Relaxed structures: Cu2Sb with In on 4 of 8 Sb sites

The cell and atoms relaxed within their starting symmetry. The learned potential PET-MAD chose the sites of any additives.

The crystal (Cu8In2Sb2), relaxed in r2SCAN:
{"group": "P2_1/m", "cell": {"a": 7.259, "b": 3.919, "c": 7.393, "beta": 115.8}, "sites": [["Cu", "2e", 0.0046, 0.75, 0.7522], ["Cu", "2e", 0.1373, 0.75, 0.1312], ["Cu", "2e", 0.3848, 0.25, 0.3793], ["Cu", "2e", 0.4833, 0.25, 0.7536], ["In", "2e", 0.203, 0.75, 0.5242], ["Sb", "2e", 0.2701, 0.25, 0.9694]]}
